Relaxed crystal structures

MgZr(BO3)2 (R-3), relaxed in HSE06:
{"group": "R-3", "cell": {"a": 4.745, "c": 15.213}, "sites": [["Mg", "3a", 0, 0, 0], ["Zr", "3b", 0, 0, 0.5], ["B", "6c", 0, 0, 0.2511], ["O", "18f", 0.0035, 0.2913, 0.2498]]}
